Relaxed point defects in Ag2GeTe2Se (Cmc21)

Each is one defect in a periodic cell, named by the atoms that it adds and removes. Nearby atoms may have rearranged, and its site needn't be the most stable one. Unless it was free, the lattice is the bulk crystal's, which may come from another functional.

Ag in place of one Ge atom (Ag17Ge7Se8Te16, charge -1), relaxed in r2SCAN+rVV10:
48
Lattice="0 -7.4781 7.0229 0 -7.4781 -7.0229 13.1631 0 0" pbc="T T T"
Se 13.015 -10.039 -4.484
Se 6.545 -6.349 -4.513
Te 1.932 -6.14 -4.445
Te 11.071 -6.077 -4.363
Te 8.591 -9.917 -4.27
Te 4.435 -9.822 -4.337
Ag 1.97 -8.707 -3.634
Ge 6.525 -8.595 -3.555
Ag 10.917 -8.624 -3.582
Ag 4.34 -5.146 -3.604
Ag 8.658 -5.084 -3.489
Ag 13.094 -4.585 -3.421
Se 0.054 -12.278 -1.019
Se 6.56 -8.634 -1.017
Te 2.056 -1.533 -0.954
Se 6.594 -1.137 -1.01
Te 2.17 -8.87 -0.904
Te 11.059 -8.864 -0.832
Te 4.431 -5.157 -0.818
Te 8.708 -5.174 -0.758
Se 13.08 -4.906 -0.85
Te 11.066 -1.445 -0.785
Te 4.451 -12.635 -0.708
Te 8.722 -12.633 -0.694
Ag 2.002 -13.892 -0.105
Ge 6.551 -6.37 -0.091
Ag 4.51 -2.497 -0.056
Ge 6.584 -13.862 -0.026
Ag 11.219 -13.748 -0.043
Ge 0.054 -10.001 -0.023
Ag 8.632 -9.949 0.011
Ag 1.982 -6.299 0
Ge 13.141 -2.728 0.023
Ag 8.639 -2.509 0.009
Ag 4.531 -9.98 0.081
Ag 11.121 -6.307 0.163
Se 0.226 -9.848 2.355
Se 6.586 -6.407 2.451
Te 2.191 -5.749 2.697
Te 4.475 -9.876 2.824
Te 8.744 -9.868 2.754
Te 11.037 -6.145 2.882
Ag 2.185 -8.374 3.333
Ag 11.272 -8.861 3.496
Ge 6.613 -8.637 3.463
Ge 13.125 -4.787 3.505
Ag 8.566 -5.059 3.601
Ag 4.757 -4.916 3.617

Ag in place of one Ge atom (Ag17Ge7Se8Te16, charge +1), relaxed in r2SCAN+rVV10:
48
Lattice="0 -7.4781 7.0229 0 -7.4781 -7.0229 13.1631 0 0" pbc="T T T"
Te 1.432 -6.177 -4.705
Se 6.413 -6.447 -4.565
Te 11.83 -6.202 -4.634
Se 13.097 -10.118 -4.392
Te 8.707 -9.775 -4.352
Te 4.498 -9.915 -4.298
Ag 2.114 -8.587 -3.739
Ag 11.044 -8.544 -3.573
Ge 6.573 -8.647 -3.542
Ag 8.131 -4.893 -3.428
Ag 4.815 -4.755 -3.345
Ag 13.089 -4.029 -3.265
Se 13.146 -12.267 -1.048
Te 2.143 -8.834 -1.006
Se 6.604 -8.661 -1.015
Te 8.676 -12.617 -0.764
Te 11.023 -8.771 -0.846
Te 8.764 -5.218 -0.808
Se 13.109 -4.875 -0.847
Te 4.443 -12.571 -0.688
Te 4.356 -5.297 -0.738
Te 11 -1.541 -0.7
Ag 2.023 -13.903 -0.455
Te 2.177 -1.646 -0.535
Ag 11.101 -13.81 -0.281
Ge 6.553 -13.86 -0.083
Ge 0.013 -9.952 -0.117
Ge 6.595 -6.412 -0.113
Ag 8.461 -2.588 -0.059
Ag 8.686 -9.97 -0.014
Ag 4.482 -9.881 -0.003
Ag 4.773 -2.697 0.004
Ag 1.839 -6.381 0.134
Ag 11.189 -6.265 0.248
Ge 13.107 -2.762 0.163
Se 0.247 -9.552 2.208
Se 6.653 -6.429 2.43
Te 8.79 -9.872 2.718
Te 4.373 -9.732 2.725
Te 2.179 -5.968 2.815
Te 11.009 -6.19 2.95
Ge 6.616 -8.666 3.371
Ag 8.577 -4.892 3.514
Ge 13.13 -4.877 3.511
Ag 11.319 -8.939 3.629
Ag 4.759 -5.024 3.625
Ag 2.088 -8.467 3.884
Se 6.548 -8.587 5.908

Ag in place of one Ge atom (Ag17Ge7Se8Te16, charge -2, atomic moments summing to 0.7 μB), relaxed in r2SCAN+rVV10:
48
Lattice="0 -7.4781 7.0229 0 -7.4781 -7.0229 13.1631 0 0" pbc="T T T"
Se 6.522 -6.36 -4.56
Se 13.086 -10.022 -4.474
Te 2.054 -6.114 -4.4
Te 11.079 -6.031 -4.356
Te 4.453 -9.864 -4.341
Te 8.64 -9.826 -4.346
Ag 2.035 -8.685 -3.606
Ge 6.534 -8.604 -3.599
Ag 11.014 -8.597 -3.583
Ag 8.628 -5.125 -3.573
Ag 4.42 -5.039 -3.564
Ag 0.022 -4.634 -3.369
Se 6.556 -8.651 -1.052
Se 6.622 -1.148 -1.051
Se 0.017 -12.28 -1.001
Te 2.133 -8.879 -0.874
Te 2.083 -1.515 -0.904
Te 4.444 -12.678 -0.768
Te 11.03 -8.867 -0.842
Te 4.432 -5.17 -0.802
Te 8.72 -5.232 -0.836
Se 13.127 -4.91 -0.81
Te 11.087 -1.455 -0.8
Te 8.711 -12.641 -0.749
Ag 1.969 -13.856 -0.06
Ge 6.582 -13.868 -0.066
Ge 6.563 -6.388 -0.118
Ag 8.662 -2.584 -0.062
Ag 4.564 -2.499 -0.065
Ag 11.192 -13.774 -0.022
Ge 0.003 -10.003 0.003
Ag 4.521 -10.022 0.01
Ag 8.617 -9.971 0.015
Ge 0.003 -2.726 0.029
Ag 2.005 -6.315 0.067
Ag 11.142 -6.31 0.153
Se 0.074 -9.862 2.368
Se 6.637 -6.404 2.419
Te 8.71 -9.889 2.754
Te 4.444 -9.828 2.755
Te 2.184 -5.836 2.766
Te 11.014 -6.034 2.865
Ge 6.593 -8.633 3.425
Ag 2.061 -8.489 3.381
Ag 11.161 -8.737 3.469
Ge 13.145 -4.767 3.519
Ag 4.775 -4.964 3.565
Ag 8.534 -4.931 3.567

Ag in place of one Ge atom (Ag17Ge7Se8Te16, atomic moments summing to 2.1 μB), relaxed in r2SCAN+rVV10:
48
Lattice="0 -7.4781 7.0229 0 -7.4781 -7.0229 13.1631 0 0" pbc="T T T"
Se 13.105 -10.047 -4.461
Se 6.576 -6.374 -4.542
Te 4.462 -9.852 -4.361
Te 2.19 -6.185 -4.376
Te 10.981 -6.109 -4.388
Te 8.665 -9.825 -4.324
Ag 2.047 -8.756 -3.561
Ge 6.551 -8.61 -3.579
Ag 11.056 -8.656 -3.523
Ag 4.524 -5.036 -3.535
Ag 8.623 -5.017 -3.543
Ag 0.027 -4.836 -3.485
Se 0.031 -12.267 -0.968
Se 6.55 -8.619 -1.041
Se 6.604 -1.117 -1.038
Se 13.107 -4.883 -0.883
Te 2.076 -1.49 -0.88
Te 4.461 -12.605 -0.754
Te 8.699 -12.607 -0.765
Te 2.129 -8.812 -0.835
Te 11.005 -8.815 -0.797
Te 8.726 -5.204 -0.806
Te 4.409 -5.149 -0.793
Te 11.058 -1.45 -0.78
Ag 2.034 -13.838 -0.067
Ag 11.165 -13.756 -0.081
Ge 6.556 -6.363 -0.115
Ag 4.548 -2.482 -0.076
Ge 6.58 -13.848 -0.05
Ag 4.525 -9.963 0.04
Ag 8.583 -9.971 0.029
Ge 13.156 -9.981 -0.016
Ge 13.15 -2.711 0.019
Ag 8.623 -2.563 -0.034
Ag 1.951 -6.237 0.084
Ag 11.165 -6.256 0.18
Se 0.04 -10.009 2.369
Se 6.575 -6.403 2.438
Te 4.435 -9.838 2.778
Te 8.734 -9.82 2.761
Te 2.15 -5.944 2.788
Te 11.012 -6.054 2.889
Ag 1.994 -8.598 3.392
Ge 6.583 -8.621 3.446
Ag 11.233 -8.732 3.494
Ag 8.505 -4.951 3.524
Ge 13.149 -4.801 3.544
Ag 4.678 -4.961 3.553
